Relaxed crystal structures

Zr2TiN (C2221), relaxed in r2SCAN:
{"group": "C222_1", "cell": {"a": 5.649, "b": 9.288, "c": 5.121}, "sites": [["Ti", "4a", 0.3727, 0, 0], ["Zr", "8c", 0.8306, 0.1693, -0.0064], ["N", "4b", 0, 0.3368, 0.25]]}

Zr2InN (P63/mmc), relaxed in PBEsol:
{"group": "P6_3/mmc", "cell": {"a": 3.26, "c": 14.809}, "sites": [["Zr", "4f", "1/3", "2/3", 0.5837], ["In", "2c", "1/3", "2/3", 0.25], ["N", "2a", 0, 0, 0]]}
